Relaxed point defects in Ca2SiS4 (Pnma)

Each is one defect in a periodic cell, named by the atoms that it adds and removes. Nearby atoms may have rearranged, and its site needn't be the most stable one. Unless it was free, the lattice is the bulk crystal's, which may come from another functional.

Na in place of one Ca atom (Ca15NaS32Si8, charge -1), relaxed in r2SCAN+rVV10:
56
Lattice="0 8.1569 -6.2023 0 8.1569 6.2023 13.4768 0 0" pbc="T T T"
Ca 0.023 8.168 -6.174
S 8.995 7.803 -4.76
S 12.204 10.199 -4.624
S 12.735 6.094 -4.513
S 2.264 7.772 -4.535
Si 1.255 6.107 -3.715
Na 3.061 10.191 -3.242
Ca 6.7 8.173 -3.095
Ca 6.693 12.224 -3.096
Ca 10.429 6.122 -2.98
Si 12.229 10.199 -2.509
S 0.73 10.197 -1.76
S 11.219 3.726 -1.656
S 11.194 8.518 -1.668
S 11.197 11.881 -1.669
S 1.216 6.092 -1.599
S 7.986 6.119 -1.521
S 7.983 14.278 -1.521
S 7.486 2.041 -1.418
S 4.492 3.727 -1.429
S 4.492 8.499 -1.415
S 7.469 10.201 -1.386
S 4.487 11.893 -1.413
Si 5.506 2.04 -0.575
Si 5.464 10.197 -0.596
Ca 3.659 6.138 -0.126
Ca 3.661 14.255 -0.125
Ca 0.022 4.073 0.03
Ca 0.011 8.176 -0.044
Ca 0.014 12.222 -0.046
Ca 9.78 2.044 0.125
Ca 9.783 10.201 0.119
Si 7.988 6.116 0.589
Si 7.989 14.281 0.589
S 8.993 4.437 1.445
S 6.004 6.114 1.382
S 8.999 7.8 1.437
S 9 12.597 1.438
S 6.005 14.281 1.383
S 5.53 2.039 1.512
S 5.516 10.197 1.528
S 12.227 10.201 1.58
S 2.263 4.47 1.667
S 12.734 6.15 1.693
S 2.241 7.843 1.654
S 2.24 12.553 1.656
Si 1.255 6.133 2.488
Ca 3.077 10.196 2.988
Ca 6.729 8.155 3.094
Ca 6.729 12.241 3.095
Ca 10.426 6.122 3.224
Si 12.222 10.2 3.691
S 11.219 8.516 4.546
S 0.731 10.199 4.486
S 1.219 6.149 4.605
S 4.493 8.51 4.773

Na in place of one Ca atom (Ca15NaS32Si8, charge +1), relaxed in r2SCAN+rVV10:
56
Lattice="0 8.1569 -6.2023 0 8.1569 6.2023 13.4768 0 0" pbc="T T T"
S 9.058 7.836 -4.733
S 2.292 7.805 -4.582
S 12.72 6.192 -4.513
S 12.895 10.204 -4.093
Si 1.26 6.168 -3.745
Na 3.314 10.191 -3.384
Ca 6.619 4.144 -3.146
Ca 6.739 8.177 -3.059
Ca 6.731 12.22 -3.059
Ca 10.403 6.054 -2.971
S 0.549 10.197 -2.28
Si 11.826 10.2 -2.237
S 11.261 3.706 -1.575
S 1.225 6.224 -1.627
S 8 6.078 -1.51
S 10.999 8.479 -1.491
S 11.001 11.921 -1.491
S 7.999 14.318 -1.511
S 4.431 3.72 -1.428
S 4.471 8.504 -1.445
S 7.463 10.201 -1.357
S 4.462 11.885 -1.445
Si 5.488 2.04 -0.621
Si 5.438 10.197 -0.61
Ca 0.157 4.165 -0.117
Ca 3.694 6.158 -0.144
Ca 3.696 14.235 -0.143
Ca 9.55 2.044 0.002
Ca 13.422 8.11 0.034
Ca 13.425 12.289 0.032
Ca 9.585 10.2 0.367
Si 7.996 6.054 0.595
Si 7.996 14.343 0.594
S 6.009 6.021 1.361
S 6.01 14.375 1.363
S 5.709 2.04 1.453
S 9.055 4.404 1.473
S 8.954 7.755 1.476
S 5.491 10.198 1.507
S 8.955 12.643 1.479
S 2.293 4.435 1.622
S 2.191 7.823 1.647
S 12.214 10.2 1.585
S 2.19 12.574 1.65
S 12.721 6.05 1.69
Si 1.261 6.073 2.457
Ca 3.086 10.196 2.952
Ca 6.62 8.096 3.056
Ca 10.402 6.189 3.231
Si 12.25 10.2 3.72
S 0.762 10.198 4.483
S 1.228 6.018 4.575
S 11.257 8.538 4.626
S 7.42 10.199 4.614
S 4.432 8.517 4.774
Ca 0.154 8.076 6.086

Na in place of one Ca atom (Ca15NaS32Si8, charge +3), relaxed in r2SCAN+rVV10:
56
Lattice="0 8.1569 -6.2023 0 8.1569 6.2023 13.4768 0 0" pbc="T T T"
S 9.063 7.835 -4.754
S 2.301 7.785 -4.569
S 12.726 6.183 -4.503
S 12.909 10.203 -4.069
Si 1.256 6.14 -3.739
Na 3.233 10.197 -3.451
Ca 6.613 4.156 -3.143
Ca 6.796 8.186 -3.08
Ca 6.782 12.21 -3.084
Ca 10.431 6.054 -2.963
S 0.542 10.199 -2.25
Si 11.808 10.199 -2.233
S 11.254 3.71 -1.587
S 1.251 6.217 -1.624
S 8.002 6.082 -1.521
S 4.492 8.532 -1.457
S 10.983 8.477 -1.489
S 4.483 11.861 -1.451
S 10.98 11.92 -1.491
S 8.007 14.307 -1.523
S 4.42 3.72 -1.426
S 7.48 10.205 -1.319
Si 5.478 2.043 -0.638
Si 5.474 10.196 -0.586
Ca 0.123 4.159 -0.101
Ca 3.69 6.149 -0.147
Ca 3.687 14.24 -0.148
Ca 9.583 2.046 -0.016
Ca 13.409 8.118 0.024
Ca 13.404 12.283 0.024
Ca 9.64 10.199 0.409
Si 7.999 6.05 0.586
Si 8.004 14.344 0.583
S 6.009 6.009 1.345
S 6.012 14.394 1.338
S 5.654 2.033 1.454
S 9.058 4.404 1.453
S 8.936 7.749 1.476
S 5.459 10.191 1.517
S 8.938 12.648 1.478
S 2.3 4.454 1.638
S 2.204 7.825 1.635
S 12.244 10.2 1.594
S 2.199 12.57 1.636
S 12.729 6.061 1.696
Si 1.258 6.101 2.464
Ca 3.026 10.198 2.956
Ca 6.62 8.083 3.066
Ca 10.433 6.187 3.235
Si 12.254 10.199 3.726
S 0.757 10.197 4.512
S 1.247 6.028 4.58
S 11.249 8.535 4.613
S 7.407 10.201 4.627
S 4.419 8.521 4.781
Ca 0.116 8.083 6.103

Na in place of one Ca atom (Ca15NaS32Si8, atomic moments summing to 0.6 μB), relaxed in r2SCAN+rVV10:
56
Lattice="0 8.1569 -6.2023 0 8.1569 6.2023 13.4768 0 0" pbc="T T T"
Ca 13.467 8.17 -6.168
S 8.994 7.795 -4.779
S 12.195 10.2 -4.624
S 12.728 6.086 -4.5
S 2.254 7.761 -4.517
Si 1.243 6.082 -3.709
Na 3.005 10.195 -3.312
Ca 6.736 4.09 -3.092
Ca 6.72 8.179 -3.136
Ca 10.416 6.125 -2.971
Si 12.222 10.2 -2.508
S 0.73 10.199 -1.763
S 11.208 3.727 -1.659
S 11.189 8.522 -1.668
S 11.19 11.88 -1.671
S 1.228 6.093 -1.592
S 7.964 6.141 -1.53
S 7.962 14.258 -1.53
S 7.47 2.041 -1.407
S 4.482 3.727 -1.434
S 4.489 8.523 -1.417
S 7.47 10.201 -1.384
S 4.484 11.871 -1.414
Si 5.491 2.042 -0.577
Si 5.493 10.198 -0.575
Ca 3.656 6.116 -0.115
Ca 3.657 14.274 -0.112
Ca 13.464 4.075 0.036
Ca 13.472 8.183 -0.039
Ca 13.471 12.218 -0.042
Ca 9.772 2.045 0.12
Ca 9.792 10.202 0.132
Si 7.984 6.13 0.581
Si 7.985 14.269 0.58
S 8.992 4.448 1.426
S 5.996 6.128 1.373
S 8.99 7.81 1.435
S 8.993 12.591 1.437
S 5.999 14.269 1.374
S 5.492 2.041 1.517
S 5.503 10.198 1.532
S 2.24 7.845 1.646
S 12.229 10.201 1.585
S 2.236 12.548 1.648
S 2.249 4.479 1.683
S 12.728 6.161 1.705
Si 1.244 6.158 2.494
Ca 3.05 10.196 2.997
Ca 6.713 4.062 3.066
Ca 6.734 8.149 3.11
Ca 10.413 6.122 3.23
Si 12.214 10.201 3.695
S 11.208 8.518 4.544
S 0.719 10.201 4.501
S 1.231 6.149 4.612
S 4.481 8.511 4.772

Na in place of one Ca atom (Ca15NaS32Si8, charge +2, atomic moments summing to 0.6 μB), relaxed in r2SCAN+rVV10:
56
Lattice="0 8.1569 -6.2023 0 8.1569 6.2023 13.4768 0 0" pbc="T T T"
S 9.062 7.827 -4.765
S 2.291 7.793 -4.557
S 12.72 6.181 -4.496
S 12.928 10.203 -4.061
Si 1.255 6.144 -3.732
Na 3.262 10.197 -3.474
Ca 6.62 4.16 -3.138
Ca 6.798 8.187 -3.104
Ca 6.793 12.21 -3.103
Ca 10.402 6.046 -2.972
S 0.552 10.196 -2.233
Si 11.817 10.199 -2.236
S 11.256 3.71 -1.581
S 1.24 6.211 -1.616
S 7.976 6.095 -1.524
S 10.986 8.477 -1.496
S 10.988 11.921 -1.496
S 7.981 14.3 -1.525
S 4.43 3.723 -1.431
S 4.501 8.537 -1.449
S 4.496 11.857 -1.445
S 7.493 10.201 -1.341
Si 5.489 2.042 -0.642
Si 5.502 10.197 -0.581
Ca 0.135 4.166 -0.099
Ca 3.668 6.129 -0.125
Ca 3.666 14.265 -0.127
Ca 9.566 2.044 -0.02
Ca 13.412 8.108 0.027
Ca 13.412 12.29 0.027
Ca 9.637 10.199 0.396
Si 7.987 6.063 0.582
Si 7.99 14.332 0.581
S 6.001 14.378 1.346
S 5.682 2.041 1.447
S 9.058 4.413 1.439
S 5.999 6.02 1.35
S 8.932 7.762 1.47
S 5.469 10.194 1.516
S 8.932 12.634 1.473
S 2.291 4.446 1.648
S 2.199 7.828 1.643
S 12.241 10.2 1.594
S 2.198 12.568 1.645
S 12.721 6.058 1.702
Si 1.255 6.095 2.47
Ca 3.041 10.197 2.969
Ca 6.626 8.08 3.068
Ca 10.404 6.195 3.228
Si 12.251 10.199 3.727
S 0.756 10.196 4.513
S 1.236 6.032 4.586
S 11.251 8.534 4.618
S 7.417 10.201 4.608
S 4.432 8.517 4.772
Ca 0.127 8.075 6.106
